Relaxed crystal structures

Sr5Ta4O15 (P-3m1), relaxed in r2SCAN+rVV10:
{"group": "P-3m1", "cell": {"a": 5.644, "c": 11.479}, "sites": [["Sr", "1a", 0, 0, 0], ["Sr", "2d", "1/3", "2/3", 0.2219], ["Sr", "2d", "1/3", "2/3", 0.5613], ["Ta", "2c", 0, 0, 0.3191], ["Ta", "2d", "1/3", "2/3", 0.8948], ["O", "3e", 0.5, 0, 0], ["O", "6i", 0.1648, 0.8352, 0.8067], ["O", "6i", 0.1693, 0.8307, 0.3917]]}

Li3CoTa2O8 (C2/m), relaxed in r2SCAN+rVV10:
{"group": "C2/m", "cell": {"a": 9.882, "b": 6.106, "c": 5.849, "beta": 124.56}, "sites": [["Co", "2a", 0, 0, 0], ["Li", "2c", 0, 0, 0.5], ["Ta", "4e", 0.25, 0.25, 0], ["Li", "4i", 0.383, 0, 0.6442], ["O", "4i", 0.253, 0, 0.7864], ["O", "4i", 0.2418, 0, 0.224], ["O", "8j", 0.0115, 0.2246, 0.7765]]}

Sr6CoAl2Ta3O18 (Immm), relaxed in r2SCAN+rVV10:
{"group": "Immm", "cell": {"a": 5.487, "b": 16.46, "c": 7.756}, "sites": [["Co", "2a", 0, 0, 0], ["Al", "4g", 0, 0.3335, 0], ["Ta", "2c", 0.5, 0.5, 0], ["Ta", "4h", 0, 0.333, 0.5], ["Sr", "4j", 0.5, 0, 0.2481], ["Sr", "8l", 0, 0.1659, 0.249], ["O", "4i", 0, 0, 0.2462], ["O", "8l", 0, 0.3331, 0.2451], ["O", "8n", 0.2456, 0.0819, 0], ["O", "8n", 0.2459, 0.2513, 0], ["O", "8n", 0.2454, 0.415, 0]]}

LiSr6CoTa4O18 (P-3), relaxed in r2SCAN+rVV10:
{"group": "P-3", "cell": {"a": 5.58, "c": 13.752}, "sites": [["Co", "1a", 0, 0, 0], ["Li", "1b", 0, 0, 0.5], ["Ta", "2d", "1/3", "2/3", 0.1575], ["Ta", "2d", "1/3", "2/3", 0.6617], ["Sr", "2d", "1/3", "2/3", 0.9183], ["Sr", "2c", 0, 0, 0.2571], ["Sr", "2d", "1/3", "2/3", 0.4242], ["O", "6g", 0.1362, 0.329, 0.0785], ["O", "6g", 0.4638, 0.4645, 0.2416], ["O", "6g", 0.3389, 0.1209, 0.4091]]}

K6LiCoTa4O12F6 (P-3m1), relaxed in r2SCAN+rVV10:
{"group": "P-3m1", "cell": {"a": 5.586, "c": 13.871}, "sites": [["Co", "1a", 0, 0, 0], ["Li", "1b", 0, 0, 0.5], ["Ta", "2d", "1/3", "2/3", 0.147], ["Ta", "2d", "1/3", "2/3", 0.6851], ["K", "2d", "1/3", "2/3", 0.9213], ["K", "2c", 0, 0, 0.2426], ["K", "2d", "1/3", "2/3", 0.42], ["O", "6i", 0.1636, 0.8364, 0.0811], ["O", "6i", 0.4985, 0.5015, 0.25], ["F", "6i", 0.1739, 0.8261, 0.5842]]}

LiMg6CoTa4O18 (P3), relaxed in r2SCAN+rVV10:
{"group": "P3", "cell": {"a": 5.103, "c": 13.82}, "sites": [["Ta", "1a", 0, 0, 0.143], ["Ta", "1a", 0, 0, 0.3619], ["Ta", "1a", 0, 0, 0.6518], ["Ta", "1a", 0, 0, 0.8629], ["Co", "1b", "1/3", "2/3", 0.0116], ["Mg", "1b", "1/3", "2/3", 0.3122], ["Mg", "1b", "1/3", "2/3", 0.5233], ["Li", "1b", "1/3", "2/3", 0.8072], ["Mg", "1c", "2/3", "1/3", 0.9886], ["Mg", "1c", "2/3", "1/3", 0.1955], ["Mg", "1c", "2/3", "1/3", 0.4915], ["Mg", "1c", "2/3", "1/3", 0.6999], ["O", "3d", 0.3487, 0.3434, 0.0879], ["O", "3d", 0.2881, 0.0004, 0.2513], ["O", "3d", 0.3221, 0.3493, 0.4188], ["O", "3d", 0.6802, 0.6522, 0.5911], ["O", "3d", 0.7173, 0.0098, 0.7607], ["O", "3d", 0.6478, 0.6894, 0.9319]]}

Ba6CoSc2Ta3O18 (R-3m), relaxed in r2SCAN+rVV10:
{"group": "R-3m", "cell": {"a": 5.817, "c": 42.858}, "sites": [["Co", "3a", 0, 0, 0], ["Ta", "6c", 0, 0, 0.059], ["Ta", "3b", 0, 0, 0.5], ["Sc", "6c", 0, 0, 0.2216], ["Ba", "6c", 0, 0, 0.3116], ["Ba", "6c", 0, 0, 0.4133], ["Ba", "6c", 0, 0, 0.1401], ["O", "18h", 0.1511, 0.8489, 0.0278], ["O", "18h", 0.837, 0.163, 0.0836], ["O", "18h", 0.4952, 0.5048, 0.1398]]}

Ba6Y2CoTa3O18 (R-3), relaxed in r2SCAN+rVV10:
{"group": "R-3", "cell": {"a": 5.931, "c": 43.718}, "sites": [["Co", "3a", 0, 0, 0], ["Ta", "6c", 0, 0, 0.0578], ["Ta", "3b", 0, 0, 0.5], ["Y", "6c", 0, 0, 0.2221], ["Ba", "6c", 0, 0, 0.3128], ["Ba", "6c", 0, 0, 0.4104], ["Ba", "6c", 0, 0, 0.14], ["O", "18f", 0.167, 0.8684, 0.0271], ["O", "18f", 0.8089, 0.125, 0.0816], ["O", "18f", 0.5232, 0.5407, 0.1406]]}

Ba6CoIn2Ta3O18 (R-3m), relaxed in r2SCAN+rVV10:
{"group": "R-3m", "cell": {"a": 5.852, "c": 43.132}, "sites": [["Co", "3a", 0, 0, 0], ["Ta", "6c", 0, 0, 0.0585], ["Ta", "3b", 0, 0, 0.5], ["In", "6c", 0, 0, 0.2218], ["Ba", "6c", 0, 0, 0.3118], ["Ba", "6c", 0, 0, 0.413], ["Ba", "6c", 0, 0, 0.14], ["O", "18h", 0.1506, 0.8494, 0.0276], ["O", "18h", 0.8387, 0.1613, 0.0828], ["O", "18h", 0.4933, 0.5067, 0.1401]]}

Ba6CoSc2Ta3O18 (P-3m1), relaxed in r2SCAN+rVV10:
{"group": "P-3m1", "cell": {"a": 5.738, "c": 14.064}, "sites": [["Co", "1a", 0, 0, 0], ["Ta", "1b", 0, 0, 0.5], ["Ta", "2d", "1/3", "2/3", 0.1598], ["Sc", "2d", "1/3", "2/3", 0.6689], ["Ba", "2d", "1/3", "2/3", 0.9189], ["Ba", "2c", 0, 0, 0.2437], ["Ba", "2d", "1/3", "2/3", 0.4144], ["O", "6i", 0.165, 0.835, 0.0799], ["O", "6i", 0.4942, 0.5058, 0.2432], ["O", "6i", 0.1627, 0.8373, 0.5822]]}

Ba6CoSc2Ta3O18 (P-6m2), relaxed in r2SCAN+rVV10:
{"group": "P-6m2", "cell": {"a": 5.785, "c": 28.45}, "sites": [["Co", "2g", 0, 0, 0.0436], ["Ta", "2h", "1/3", "2/3", 0.1195], ["Sc", "2i", "2/3", "1/3", 0.2009], ["Ta", "2g", 0, 0, 0.2868], ["Sc", "2h", "1/3", "2/3", 0.3683], ["Ta", "2i", "2/3", "1/3", 0.4497], ["Ba", "1c", "1/3", "2/3", 0], ["Ba", "2i", "2/3", "1/3", 0.0702], ["Ba", "2g", 0, 0, 0.1594], ["Ba", "2h", "1/3", "2/3", 0.2429], ["Ba", "2i", "2/3", "1/3", 0.3254], ["Ba", "2g", 0, 0, 0.4152], ["Ba", "1d", "1/3", "2/3", 0.5], ["O", "3j", 0.8573, 0.1427, 0], ["O", "6n", 0.1677, 0.8323, 0.0824], ["O", "6n", 0.4936, 0.5064, 0.163], ["O", "6n", 0.837, 0.163, 0.2492], ["O", "6n", 0.1607, 0.8393, 0.3307], ["O", "6n", 0.5016, 0.4984, 0.4162], ["O", "3k", 0.817, 0.183, 0.5]]}
